Relaxed structures from a DFT study of one Ti atom on free-standing monolayer 1H-MoSe2 with two neighbouring empty Se columns

They can include metastable forms and reference structures, such as a clean host or a free molecule. Learned potentials proposed many of the starting structures, and made any amorphous part.

A slab (Mo27Se50Ti), relaxed in r2SCAN+rVV10:
78
Lattice="14.8664 8.5831 0 -14.8664 8.5831 0 0 0 17" pbc="T T F"
Se 0.792 0.611 6.665
Se -5.746 4.333 6.744
Se 4.154 4.329 6.663
Se 7.484 4.338 6.734
Se -2.409 4.352 6.691
Se 2.514 7.125 6.739
Se -10.839 7.218 6.71
Se -4.107 7.196 6.731
Se -0.779 7.162 6.729
Se 5.858 7.203 6.725
Se 9.23 7.226 6.747
Se -9.084 10.046 6.677
Se -2.425 10.04 6.73
Se 0.882 10.027 6.73
Se 4.17 10.044 6.732
Se -5.744 10.057 6.728
Se 7.516 10.071 6.737
Se -4.047 12.928 6.731
Se -0.778 12.913 6.672
Se 2.501 12.947 6.728
Se -2.211 15.806 6.718
Se 0.809 4.095 6.77
Se -7.462 7.216 6.768
Se 10.961 10.08 6.752
Se 5.78 12.935 6.758
Mo -12.598 7.926 8.325
Mo 0.104 2.319 8.421
Mo 4.281 2.508 8.369
Mo -2.236 2.576 8.397
Mo 2.534 5.186 8.378
Mo -7.419 5.283 8.398
Mo -4.104 5.3 8.393
Mo -0.784 5.261 8.397
Mo 5.813 5.291 8.372
Mo 9.168 5.295 8.377
Mo -2.435 8.132 8.389
Mo 0.865 8.113 8.385
Mo 4.181 8.125 8.381
Mo -9.169 8.208 8.387
Mo -5.756 8.16 8.391
Mo 7.528 8.159 8.381
Mo 10.949 8.162 8.383
Mo -7.417 10.985 8.377
Mo -4.076 11.01 8.381
Mo -0.764 11.001 8.382
Mo 2.51 10.993 8.388
Mo 5.822 11.006 8.394
Mo 9.186 11.01 8.391
Mo -2.352 13.878 8.383
Mo 0.803 13.866 8.359
Mo 4.117 13.911 8.411
Mo -0.38 16.287 8.395
Se 0.83 4.128 10.027
Se -5.741 4.329 10.045
Se 7.481 4.342 10.016
Se 2.518 7.122 10.021
Se -7.459 7.223 10.018
Se -0.777 7.171 10.048
Se 5.858 7.194 10.029
Se 9.226 7.221 10.013
Se -2.426 10.048 10.038
Se 0.871 10.015 10.036
Se 4.173 10.026 10.04
Se -5.747 10.067 10.038
Se 7.519 10.059 10.04
Se 10.957 10.071 10.029
Se -4.051 12.928 10.028
Se 5.796 12.922 10.047
Se 4.157 4.328 10.079
Se -2.411 4.355 10.099
Se -4.105 7.2 10.05
Se -10.858 7.267 10.113
Se -9.089 10.07 10.075
Se -0.752 12.932 10.075
Se 2.498 12.912 10.109
Se -2.232 15.803 10.051
Se 0.805 0.562 10.177
Ti 1.47 15.294 10.337

A slab (Mo27Se50Ti), relaxed in r2SCAN+rVV10:
78
Lattice="14.8664 8.5831 0 -14.8664 8.5831 0 0 0 17" pbc="T T F"
Se 0.804 0.55 6.708
Se -2.429 4.348 6.74
Se 4.119 4.302 6.71
Se -8.991 9.987 6.697
Se 0.774 4.103 6.799
Se -5.765 4.315 6.788
Se 7.499 4.33 6.773
Se 2.5 7.102 6.802
Se -7.465 7.183 6.803
Se -4.113 7.191 6.777
Se -0.788 7.168 6.781
Se 5.848 7.186 6.773
Se 9.236 7.217 6.789
Se -10.894 7.262 6.763
Se -2.413 10.043 6.78
Se 0.888 10.024 6.794
Se 4.158 10.034 6.785
Se -5.717 10.052 6.776
Se 7.507 10.052 6.781
Se 10.964 10.064 6.793
Se -4.033 12.921 6.779
Se -0.735 12.933 6.762
Se 5.737 12.925 6.807
Se 2.436 12.975 6.799
Se -2.198 15.785 6.757
Mo -10.533 10.989 8.342
Mo -2.227 2.561 8.436
Mo 2.49 5.135 8.422
Mo -7.442 5.268 8.441
Mo -4.125 5.293 8.436
Mo -0.804 5.263 8.443
Mo 5.801 5.256 8.398
Mo -12.633 7.937 8.415
Mo -5.767 8.146 8.434
Mo -2.445 8.133 8.439
Mo 0.861 8.105 8.441
Mo 4.173 8.106 8.431
Mo 7.524 8.136 8.425
Mo -9.134 8.177 8.449
Mo 10.953 8.152 8.425
Mo -7.389 10.991 8.413
Mo -4.061 11.007 8.435
Mo -0.76 10.987 8.443
Mo 5.812 10.985 8.44
Mo 9.18 10.994 8.432
Mo -5.69 13.872 8.423
Mo -2.359 13.87 8.44
Mo 0.792 13.953 8.448
Mo -0.349 16.231 8.426
Mo 0.11 2.314 8.462
Mo 2.516 11 8.456
Mo 4.064 13.93 8.453
Se 0.786 4.132 10.09
Se 4.125 4.221 10.068
Se -5.761 4.31 10.086
Se -2.432 4.345 10.134
Se 7.485 4.342 10.055
Se 2.511 7.089 10.062
Se -7.448 7.187 10.077
Se -4.116 7.191 10.096
Se -0.791 7.171 10.1
Se 5.847 7.157 10.069
Se 9.232 7.216 10.056
Ti -11.684 9.597 10.121
Se -2.422 10.043 10.098
Se 0.881 10.015 10.099
Se 4.17 10.017 10.098
Se 7.514 10.039 10.081
Se -5.731 10.06 10.081
Se 10.963 10.061 10.068
Se -4.046 12.925 10.087
Se -0.738 12.922 10.116
Se 5.752 12.911 10.082
Se 2.44 12.96 10.118
Se -2.217 15.807 10.089
Se -10.833 7.237 10.195
Se -9.038 10.038 10.15
Se 0.677 0.579 10.303

A slab (Mo27Se50Ti), relaxed in r2SCAN+rVV10:
78
Lattice="14.8664 8.5831 0 -14.8664 8.5831 0 0 0 17" pbc="T T F"
Se 0.835 0.485 6.611
Se 4.152 4.333 6.644
Se -2.413 4.414 6.633
Se -9.084 10.028 6.627
Se 0.804 4.157 6.709
Se -5.766 4.322 6.686
Se 7.476 4.327 6.702
Se 2.52 7.112 6.73
Se -10.957 7.243 6.674
Se -7.491 7.197 6.708
Se -4.123 7.2 6.685
Se -0.771 7.163 6.715
Se 5.854 7.202 6.698
Se 9.219 7.203 6.706
Se -5.747 10.047 6.673
Se -2.419 10.03 6.692
Se 0.888 10.005 6.708
Se 4.172 10.033 6.704
Se 10.923 10.037 6.666
Se 7.518 10.066 6.706
Se -4.043 12.903 6.687
Se -0.72 12.91 6.673
Se 2.458 12.936 6.682
Se 5.753 12.922 6.708
Se -2.233 15.764 6.652
Mo 0.205 2.289 8.282
Mo 4.313 2.512 8.333
Mo -2.353 2.586 8.289
Mo -7.441 5.271 8.343
Mo -4.139 5.296 8.334
Mo 5.805 5.294 8.346
Mo 10.948 8.144 8.328
Mo -9.193 8.18 8.334
Mo -5.784 8.153 8.334
Mo 7.532 8.152 8.347
Mo -7.411 10.963 8.331
Mo -4.079 10.988 8.34
Mo 9.202 11.011 8.347
Mo -2.353 13.848 8.34
Mo -5.693 13.86 8.337
Mo 0.858 13.925 8.343
Mo -0.406 16.239 8.319
Mo 2.522 5.167 8.356
Mo -0.788 5.26 8.368
Mo -12.726 7.73 8.35
Mo -2.443 8.124 8.355
Mo 0.872 8.105 8.371
Mo 4.185 8.124 8.363
Mo -0.76 10.975 8.354
Mo 2.517 10.99 8.363
Mo 5.82 10.999 8.357
Mo 4.066 13.898 8.357
Se -5.772 4.328 9.993
Se 4.173 4.317 10.05
Se 2.525 7.111 9.999
Se -7.492 7.207 9.964
Se -4.142 7.205 9.993
Se -0.783 7.17 10.022
Se 5.867 7.194 10.005
Se 9.233 7.203 9.968
Se -10.917 7.266 10.018
Se -9.077 10.03 10.032
Se -5.755 10.048 9.994
Se -2.432 10.037 10.007
Se 0.881 10.017 10.018
Se 4.177 10.036 10.018
Se 10.994 10.037 10.008
Se 7.529 10.061 9.995
Se -7.382 12.902 9.973
Se -4.046 12.903 9.989
Se -0.723 12.919 10.017
Se 2.456 12.947 10.03
Se 5.761 12.929 9.996
Se -2.237 15.769 10.004
Se 0.751 0.488 10.135
Se 0.814 4.083 10.064
Se -2.472 4.418 10.083
Ti -1.014 2.322 10.389

A slab (Mo27Se50Ti), relaxed in r2SCAN+rVV10:
78
Lattice="14.8664 8.5831 0 -14.8664 8.5831 0 0 0 17" pbc="T T F"
Se -5.739 4.312 6.745
Se -2.391 4.329 6.69
Se 4.134 4.326 6.656
Se -10.909 7.222 6.743
Se -7.451 7.185 6.735
Se -4.097 7.187 6.734
Se -0.781 7.152 6.748
Se 5.846 7.176 6.741
Se -13.98 9.083 6.714
Se -9.076 10.003 6.663
Se 0.868 10.038 6.743
Se 4.173 10.018 6.732
Se 7.514 10.049 6.746
Se -5.737 10.052 6.732
Se -2.406 10.063 6.739
Se -7.377 12.904 6.736
Se 2.528 12.922 6.692
Se 5.806 12.898 6.727
Se 0.806 4.09 6.75
Se 2.499 7.119 6.753
Se 9.198 7.207 6.773
Se 12.529 7.234 6.753
Se 10.895 10.059 6.787
Se -4.021 12.933 6.767
Se -0.685 13.013 6.769
Mo 0.208 2.298 8.412
Mo -2.325 2.525 8.42
Mo 4.324 2.523 8.364
Mo -0.787 5.229 8.41
Mo 2.514 5.169 8.387
Mo 5.805 5.25 8.381
Mo -7.417 5.274 8.385
Mo -4.089 5.277 8.392
Mo -12.782 7.563 8.411
Mo -5.768 8.139 8.381
Mo -2.435 8.14 8.392
Mo 0.861 8.116 8.395
Mo 4.172 8.105 8.389
Mo 7.505 8.139 8.402
Mo 10.859 8.145 8.447
Mo -9.126 8.161 8.376
Mo -7.421 10.979 8.377
Mo -4.069 10.999 8.393
Mo -0.753 11.025 8.403
Mo 2.526 10.979 8.39
Mo 5.826 10.986 8.391
Mo 9.154 11.01 8.415
Mo -5.715 13.862 8.403
Mo -2.355 13.911 8.426
Mo 4.148 13.852 8.388
Mo 1.073 13.977 8.4
Mo -0.731 16.712 8.449
Se 0.827 4.114 10.045
Se -5.755 4.348 10.046
Se 2.505 7.115 10.028
Se -10.871 7.217 10.032
Se -7.455 7.193 10.022
Se -4.107 7.196 10.041
Se -0.784 7.166 10.049
Se 5.832 7.162 10.04
Se -5.753 10.045 10.033
Se 0.879 10.034 10.048
Se 4.171 10.017 10.045
Se -7.396 12.888 10.037
Se -4.046 12.902 10.044
Se 5.806 12.903 10.044
Se -2.424 4.34 10.102
Se 4.135 4.307 10.094
Se 9.152 7.183 10.062
Se -9.087 10.005 10.078
Se 7.481 10.048 10.056
Se -2.413 10.057 10.052
Se 10.827 10.064 10.139
Se 2.541 12.917 10.088
Se -0.659 12.992 10.054
Se -13.877 9.113 10.188
Se -2.389 15.755 10.191
Ti -1.493 0.984 10.344

A slab (Mo27Se50Ti), relaxed in r2SCAN+rVV10:
78
Lattice="14.8664 8.5831 0 -14.8664 8.5831 0 0 0 17" pbc="T T F"
Se -2.439 4.335 6.727
Se -0.806 12.905 6.726
Se 0.913 0.597 6.798
Se 0.761 4.12 6.791
Se 4.093 4.151 6.803
Se -5.778 4.308 6.79
Se 7.48 4.335 6.775
Se 2.508 7.078 6.8
Se 5.825 7.147 6.785
Se -7.434 7.182 6.791
Se -4.111 7.178 6.764
Se -0.788 7.162 6.768
Se 9.211 7.222 6.795
Se -9.035 10.015 6.752
Se -5.733 10.048 6.766
Se -2.433 10.031 6.764
Se 0.889 10.017 6.792
Se 4.142 10.033 6.808
Se 7.474 10.054 6.791
Se 10.947 10.062 6.793
Se -4.062 12.926 6.781
Se 2.454 12.982 6.834
Se 5.714 12.959 6.834
Se -2.187 15.794 6.787
Se -10.885 7.361 6.879
Mo -2.246 2.566 8.434
Mo 2.464 5.129 8.44
Mo 5.799 5.218 8.428
Mo -4.125 5.282 8.429
Mo -0.823 5.259 8.434
Mo 9.15 5.293 8.427
Mo -5.75 8.141 8.432
Mo -2.448 8.124 8.424
Mo 0.862 8.088 8.435
Mo 4.163 8.086 8.441
Mo 7.496 8.134 8.432
Mo 10.938 8.155 8.427
Mo -7.365 11.016 8.43
Mo -4.078 10.998 8.425
Mo -0.782 10.964 8.43
Mo 9.164 10.985 8.434
Mo -2.381 13.859 8.443
Mo 0.12 2.346 8.473
Mo -7.436 5.279 8.45
Mo -9.054 8.167 8.463
Mo -12.082 8.854 8.534
Mo -10.663 10.757 8.458
Mo 2.493 10.995 8.468
Mo 5.796 11.006 8.456
Mo 0.734 13.838 8.467
Mo 4.068 13.928 8.524
Mo -0.336 16.219 8.471
Se 0.769 4.165 10.097
Se 4.098 4.162 10.082
Se -5.757 4.303 10.084
Se -2.442 4.341 10.135
Se 7.483 4.34 10.081
Se 2.505 7.079 10.073
Se 5.832 7.138 10.08
Se -7.388 7.184 10.101
Se -4.101 7.18 10.088
Se -0.8 7.166 10.09
Se 9.213 7.219 10.059
Se -9.009 10.049 10.147
Se -2.441 10.025 10.085
Se 0.856 9.99 10.093
Se 4.158 10.003 10.101
Se 7.495 10.039 10.089
Se -5.726 10.053 10.09
Se 10.948 10.06 10.068
Se -4.075 12.917 10.081
Se -0.811 12.864 10.141
Se 5.776 12.926 10.116
Se -2.228 15.804 10.083
Se -10.738 7.355 10.218
Se 2.468 12.936 10.217
Ti 1.671 15.433 10.152
Se 0.768 0.652 10.274

A slab (Mo27Se50Ti, net moment 2 μB), relaxed in r2SCAN+rVV10:
78
Lattice="14.8664 8.5831 0 -14.8664 8.5831 0 0 0 17" pbc="T T F"
Se 0.982 4.142 6.734
Se -2.384 4.237 6.74
Se 4.163 4.335 6.709
Se -4.102 7.154 6.744
Se 2.544 7.187 6.742
Se 5.857 7.205 6.747
Se -5.782 10.033 6.745
Se -2.443 9.996 6.743
Se 10.88 10.035 6.748
Se -0.835 12.893 6.692
Se -2.234 15.744 6.733
Se 0.63 0.646 6.774
Se -5.751 4.323 6.755
Se 7.483 4.321 6.752
Se -0.754 7.087 6.757
Se -7.477 7.22 6.77
Se 9.215 7.203 6.768
Se -10.862 7.278 6.762
Se 0.875 10.031 6.757
Se -9.199 10.083 6.771
Se 4.152 10.082 6.761
Se 7.483 10.069 6.755
Se -4.085 12.883 6.753
Se 2.425 12.994 6.785
Se 5.743 12.964 6.78
Mo -2.371 2.378 8.396
Mo 1.557 2.402 8.424
Mo 3.961 2.544 8.407
Mo -0.746 5.136 8.395
Mo -4.063 5.242 8.394
Mo -7.428 5.296 8.409
Mo 2.549 5.283 8.406
Mo 5.846 5.295 8.402
Mo -5.768 8.127 8.4
Mo -2.429 8.079 8.394
Mo 0.885 8.104 8.402
Mo -12.486 8.243 8.423
Mo -9.164 8.19 8.421
Mo 4.191 8.155 8.406
Mo 7.518 8.157 8.404
Mo 10.92 8.159 8.405
Mo -7.436 11.002 8.408
Mo -4.102 10.962 8.4
Mo -0.796 10.963 8.4
Mo 2.487 11.019 8.425
Mo 5.81 11.033 8.413
Mo 9.165 10.987 8.4
Mo -2.421 13.829 8.417
Mo -5.716 13.853 8.404
Mo 0.682 13.88 8.413
Mo 4.082 13.941 8.443
Mo -0.464 16.187 8.428
Se -2.389 4.239 10.046
Se -5.739 4.321 10.044
Se -0.762 7.084 10.033
Se -7.45 7.218 10.045
Se -4.095 7.151 10.046
Se 9.212 7.204 10.04
Se 10.876 10.039 10.047
Se 0.973 4.169 10.084
Se 4.166 4.34 10.096
Se 7.482 4.327 10.056
Se 2.541 7.187 10.064
Se 5.86 7.201 10.059
Se -5.777 10.03 10.058
Se -2.445 9.988 10.052
Se 0.852 10.008 10.057
Se -9.192 10.108 10.057
Se 4.167 10.062 10.066
Se 7.495 10.065 10.054
Se -4.093 12.874 10.061
Se -0.818 12.868 10.103
Se 5.778 12.948 10.063
Se 2.448 12.962 10.138
Se -2.263 15.752 10.094
Se 0.637 0.657 10.165
Se -10.796 7.277 10.152
Ti 1.544 15.436 10.308

A slab (Mo27Se50Ti, net moment 2 μB), relaxed in r2SCAN+rVV10:
78
Lattice="14.8664 8.5831 0 -14.8664 8.5831 0 0 0 17" pbc="T T F"
Se -14.101 8.943 6.732
Se 4.159 4.231 6.848
Se 0.89 4.282 6.805
Se -10.781 7.301 6.757
Se -9.001 10.009 6.757
Se -2.376 4.179 6.915
Se -5.734 4.274 6.905
Se 7.489 4.34 6.884
Se -4.067 7.116 6.884
Se -0.766 7.139 6.89
Se 2.555 7.145 6.908
Se -7.391 7.152 6.858
Se 5.853 7.16 6.915
Se 9.211 7.208 6.924
Se -5.705 10.014 6.855
Se -2.411 10.016 6.881
Se 0.894 10.038 6.907
Se 7.494 10.042 6.928
Se 4.165 10.07 6.912
Se -4.072 12.896 6.886
Se -0.786 12.917 6.887
Se 5.749 12.946 6.909
Se 2.388 13.055 6.921
Se 10.927 10.03 6.976
Se -2.224 15.779 6.958
Mo 0.846 2.321 8.34
Mo -12.086 8.805 8.299
Mo -10.637 10.82 8.425
Mo -4.055 5.206 8.547
Mo -0.772 5.189 8.521
Mo 2.524 5.184 8.527
Mo 5.811 5.221 8.547
Mo -7.407 5.273 8.535
Mo -5.738 8.103 8.518
Mo -2.427 8.098 8.536
Mo 0.893 8.101 8.549
Mo -9.075 8.162 8.478
Mo -7.367 10.98 8.495
Mo -4.076 10.968 8.533
Mo 4.074 14.013 8.517
Mo -2.274 2.346 8.639
Mo 4.194 8.126 8.56
Mo 7.511 8.121 8.574
Mo 10.878 8.133 8.601
Mo -0.773 10.957 8.558
Mo 2.506 11.048 8.559
Mo 5.81 11.024 8.563
Mo 9.169 10.974 8.58
Mo -2.43 13.816 8.568
Mo -5.711 13.852 8.551
Mo 0.644 13.999 8.605
Mo -0.375 16.162 8.603
Se -10.942 7.455 10.098
Se -0.371 1.089 10.204
Ti 2.161 1.994 10.23
Se 4.108 4.12 10.215
Se -2.398 4.238 10.229
Se 0.884 4.234 10.205
Se -5.745 4.309 10.205
Se -4.088 7.138 10.181
Se -0.774 7.126 10.181
Se 2.548 7.121 10.186
Se 5.837 7.14 10.21
Se -7.433 7.186 10.165
Se 9.186 7.169 10.227
Se -9.038 10.015 10.155
Se -5.74 10.011 10.173
Se -2.432 10.002 10.201
Se 0.893 10.029 10.205
Se 10.865 10.019 10.247
Se 4.16 10.068 10.212
Se 7.478 10.051 10.22
Se -7.381 12.873 10.177
Se -4.091 12.863 10.21
Se 5.737 12.992 10.169
Se 2.432 13.071 10.191
Se -2.282 15.703 10.236
Se -0.807 12.884 10.267

A slab (Mo27Se50Ti, net moment 2 μB), relaxed in r2SCAN+rVV10:
78
Lattice="14.8664 8.5831 0 -14.8664 8.5831 0 0 0 17" pbc="T T F"
Se 0.806 0.554 6.708
Se 4.122 4.309 6.709
Se -2.425 4.353 6.738
Se -8.991 9.993 6.696
Se 0.779 4.109 6.8
Se -5.762 4.321 6.786
Se 7.501 4.336 6.774
Se 2.503 7.11 6.8
Se -7.462 7.189 6.801
Se -4.111 7.197 6.774
Se -0.785 7.174 6.779
Se 5.851 7.192 6.772
Se 9.238 7.222 6.788
Se -10.892 7.268 6.762
Se -2.411 10.049 6.778
Se 0.89 10.03 6.792
Se 4.161 10.04 6.784
Se -5.717 10.059 6.776
Se 7.51 10.057 6.78
Se 10.967 10.069 6.791
Se -4.032 12.926 6.779
Se -0.733 12.939 6.761
Se 5.739 12.93 6.805
Se 2.438 12.98 6.797
Se -2.196 15.791 6.757
Mo -10.528 10.997 8.345
Mo -2.224 2.566 8.434
Mo 2.494 5.144 8.421
Mo -7.439 5.274 8.439
Mo -4.122 5.298 8.434
Mo -0.801 5.269 8.441
Mo 5.803 5.263 8.4
Mo -12.629 7.941 8.417
Mo -2.443 8.139 8.437
Mo 0.863 8.111 8.439
Mo 4.176 8.113 8.43
Mo 7.526 8.143 8.425
Mo -9.131 8.183 8.448
Mo -5.765 8.151 8.433
Mo 10.956 8.158 8.424
Mo -7.388 10.997 8.414
Mo -4.06 11.013 8.434
Mo -0.758 10.993 8.441
Mo 5.815 10.991 8.438
Mo 9.183 10.999 8.43
Mo -5.688 13.877 8.423
Mo -2.358 13.875 8.44
Mo 0.794 13.958 8.447
Mo -0.346 16.235 8.426
Mo 0.111 2.317 8.461
Mo 2.518 11.006 8.454
Mo 4.066 13.935 8.452
Se 0.789 4.138 10.087
Se 4.127 4.231 10.071
Se -5.758 4.316 10.083
Se 7.487 4.348 10.056
Se -2.43 4.351 10.132
Se 2.513 7.097 10.061
Se -7.445 7.192 10.076
Se -4.113 7.196 10.094
Se -0.788 7.177 10.098
Se 5.849 7.165 10.069
Se 9.235 7.222 10.056
Ti -11.683 9.599 10.122
Se -2.42 10.048 10.096
Se 0.883 10.02 10.097
Se 4.173 10.023 10.096
Se 7.517 10.046 10.08
Se -5.729 10.065 10.08
Se 10.966 10.067 10.067
Se -4.044 12.93 10.087
Se -0.736 12.926 10.115
Se 5.755 12.916 10.079
Se 2.442 12.965 10.116
Se -2.215 15.812 10.089
Se -10.828 7.24 10.194
Se -9.036 10.042 10.151
Se 0.679 0.586 10.304

A slab (Mo27Se50Ti, net moment 2 μB), relaxed in r2SCAN+rVV10:
78
Lattice="14.8664 8.5831 0 -14.8664 8.5831 0 0 0 17" pbc="T T F"
Se -0.972 12.835 6.714
Se -2.367 4.317 6.802
Se 4.148 4.327 6.789
Se -0.733 7.146 6.848
Se -7.352 7.215 6.846
Se -4.054 7.164 6.83
Se 5.813 7.249 6.845
Se -5.696 10.045 6.836
Se -2.437 9.994 6.84
Se -8.923 10.108 6.754
Se -4.167 12.899 6.827
Se 5.839 12.968 6.8
Se -2.342 15.738 6.789
Se 0.816 4.005 6.852
Se -5.708 4.328 6.851
Se 7.46 4.382 6.852
Se 2.516 7.115 6.884
Se 9.177 7.251 6.863
Se -10.72 7.42 6.88
Se -13.944 8.839 6.868
Se 0.888 10.095 6.855
Se 7.497 10.099 6.858
Se 10.968 10.071 6.863
Se 4.108 10.163 6.873
Se 2.368 13.333 6.914
Mo 0.146 2.22 8.499
Mo -2.186 2.528 8.5
Mo 2.517 5.107 8.5
Mo -0.738 5.213 8.5
Mo -7.385 5.299 8.5
Mo -4.063 5.28 8.5
Mo 5.785 5.331 8.5
Mo 9.114 5.32 8.5
Mo -5.686 8.139 8.5
Mo -2.413 8.093 8.5
Mo 0.885 8.149 8.5
Mo 4.158 8.189 8.5
Mo 7.487 8.185 8.5
Mo 10.896 8.168 8.5
Mo -8.938 8.291 8.5
Ti -11.82 9.378 8.5
Mo -7.322 11.031 8.5
Mo -4.079 10.994 8.5
Mo -0.812 10.965 8.5
Mo 9.202 11.015 8.5
Mo -10.418 11.07 8.5
Mo 5.814 11.092 8.5
Mo 2.446 11.181 8.5
Mo -2.533 13.816 8.5
Mo 0.333 13.799 8.5
Mo 4.314 13.982 8.5
Mo 2.149 15.631 8.5
Mo -0.588 16.051 8.5
Se 0.816 4.005 10.147
Se -5.708 4.328 10.149
Se 7.46 4.382 10.148
Se 2.515 7.115 10.116
Se 9.177 7.251 10.137
Se -10.72 7.42 10.12
Se -13.944 8.839 10.131
Se 0.888 10.095 10.145
Se 7.498 10.099 10.142
Se 10.968 10.071 10.136
Se 4.108 10.163 10.127
Se 2.368 13.333 10.086
Se -2.367 4.316 10.198
Se 4.148 4.328 10.212
Se -0.733 7.146 10.151
Se -7.352 7.215 10.154
Se -4.054 7.164 10.17
Se 5.813 7.249 10.155
Se -5.696 10.045 10.164
Se -2.437 9.994 10.16
Se -8.923 10.108 10.246
Se -4.167 12.899 10.173
Se 5.839 12.968 10.2
Se -2.342 15.738 10.211
Se -0.972 12.835 10.286

A slab (Mo27Se50Ti, net moment 2 μB), relaxed in r2SCAN+rVV10:
78
Lattice="14.8664 8.5831 0 -14.8664 8.5831 0 0 0 17" pbc="T T F"
Se -2.284 15.769 6.705
Se -2.433 4.286 6.832
Se 0.746 4.271 6.788
Se 2.499 7.137 6.843
Se -0.837 7.182 6.834
Se -2.495 10.024 6.825
Se 0.854 10.012 6.826
Se -4.102 12.888 6.828
Se -0.762 12.887 6.789
Se 2.432 12.935 6.839
Se 2.123 1.292 6.908
Se 4.084 4.216 6.886
Se -5.779 4.278 6.888
Se 7.432 4.297 6.873
Se 5.833 7.15 6.877
Se -10.959 7.193 6.917
Se -7.527 7.163 6.89
Se -4.172 7.158 6.855
Se 9.222 7.21 6.892
Se -9.227 10.007 6.91
Se -5.841 10.021 6.868
Se 4.166 10.022 6.859
Se 7.52 10.027 6.891
Se 10.982 10.06 6.898
Se 5.746 12.894 6.891
Mo -0.395 16.205 8.281
Mo -2.388 13.844 8.441
Mo -2.201 2.474 8.541
Mo 0.515 2.459 8.511
Mo -7.458 5.248 8.538
Mo 2.444 5.221 8.495
Mo 5.771 5.229 8.523
Mo -4.123 5.252 8.513
Mo -0.832 5.276 8.496
Mo -5.831 8.111 8.521
Mo -2.498 8.128 8.492
Mo 0.835 8.112 8.486
Mo 4.152 8.105 8.51
Mo 7.516 8.115 8.53
Mo 10.987 8.138 8.504
Mo -7.497 10.971 8.53
Mo -4.136 10.985 8.493
Mo -0.81 10.961 8.472
Mo 2.481 10.979 8.495
Mo 5.813 10.97 8.53
Mo 9.201 10.96 8.542
Mo -5.724 13.847 8.504
Mo 0.769 13.93 8.467
Mo 4.045 13.852 8.534
Mo 3.942 2.327 8.55
Mo -12.723 8.005 8.581
Mo -9.208 8.11 8.552
Ti -0.593 0.773 10.073
Se 2.478 7.14 10.148
Se -0.832 7.192 10.147
Se 9.251 7.189 10.141
Se -2.476 10.035 10.143
Se 0.837 10.014 10.139
Se -4.058 12.906 10.132
Se -0.774 12.894 10.13
Se -2.076 15.768 10.134
Se -5.764 4.292 10.177
Se -2.433 4.314 10.184
Se 0.769 4.285 10.169
Se 4.072 4.26 10.159
Se 7.451 4.311 10.166
Se -10.937 7.165 10.2
Se -7.501 7.166 10.185
Se -4.148 7.169 10.162
Se 5.819 7.153 10.165
Se -9.206 10.02 10.181
Se -5.809 10.032 10.16
Se 4.136 10.02 10.164
Se 7.511 10.019 10.183
Se 11.013 10.018 10.188
Se 2.382 12.926 10.155
Se 5.741 12.886 10.179
Se 2.031 1.287 10.295

A slab (Mo27Se50Ti), relaxed in r2SCAN+rVV10:
78
Lattice="14.8664 8.5831 0 -14.8664 8.5831 0 0 0 17" pbc="T T F"
Se 0.899 0.701 6.712
Se -2.425 4.359 6.741
Se -10.837 7.161 6.715
Se -0.781 12.926 6.698
Se 2.559 12.889 6.711
Se 0.773 4.133 6.804
Se -5.744 4.325 6.788
Se 4.142 4.258 6.762
Se 7.491 4.327 6.777
Se 2.51 7.102 6.778
Se -7.476 7.21 6.805
Se -4.125 7.207 6.78
Se -0.798 7.181 6.771
Se 5.863 7.171 6.771
Se 9.252 7.222 6.799
Se -9.166 10.043 6.781
Se 0.877 10.019 6.762
Se 4.186 10.005 6.766
Se 7.532 10.042 6.776
Se -5.769 10.063 6.779
Se -2.438 10.058 6.772
Se 10.967 10.078 6.794
Se -4.035 12.943 6.777
Se 5.809 12.898 6.786
Se -2.181 15.824 6.78
Mo 0.915 13.83 8.342
Mo 4.073 2.39 8.413
Mo -2.235 2.573 8.441
Mo 2.516 5.164 8.422
Mo -7.419 5.275 8.438
Mo -4.115 5.307 8.439
Mo -0.804 5.288 8.442
Mo 5.822 5.257 8.419
Mo -12.549 7.897 8.368
Mo 0.863 8.108 8.422
Mo 4.18 8.092 8.421
Mo 7.535 8.136 8.427
Mo -9.197 8.16 8.431
Mo -5.784 8.163 8.438
Mo -2.451 8.152 8.432
Mo 10.97 8.175 8.434
Mo -7.443 10.994 8.427
Mo -4.089 11.023 8.424
Mo -0.759 11.012 8.41
Mo 2.526 10.975 8.41
Mo 5.838 10.972 8.427
Mo 9.188 11 8.436
Mo -5.693 13.874 8.425
Mo -2.34 13.909 8.418
Mo 4.129 13.868 8.422
Mo -0.336 16.419 8.448
Mo 0.111 2.357 8.463
Se 0.796 4.162 10.085
Se -5.747 4.323 10.088
Se 4.145 4.256 10.07
Se 7.486 4.332 10.07
Se -2.425 4.361 10.139
Se 2.514 7.104 10.064
Se -7.479 7.212 10.069
Se -4.12 7.212 10.094
Se -0.791 7.195 10.092
Se 5.858 7.167 10.072
Se 9.245 7.218 10.059
Se 0.874 10.022 10.063
Se 4.177 10.004 10.072
Se 7.524 10.037 10.085
Se -9.174 10.058 10.063
Se -5.769 10.073 10.082
Se -2.426 10.073 10.075
Se 10.962 10.077 10.079
Se -4.029 12.944 10.066
Se 2.507 12.903 10.119
Se 5.8 12.893 10.074
Se -0.7 12.971 10.079
Se -2.183 15.838 10.094
Se 0.934 0.633 10.212
Se -10.887 7.194 10.159
Ti 1.3 15.29 10.302
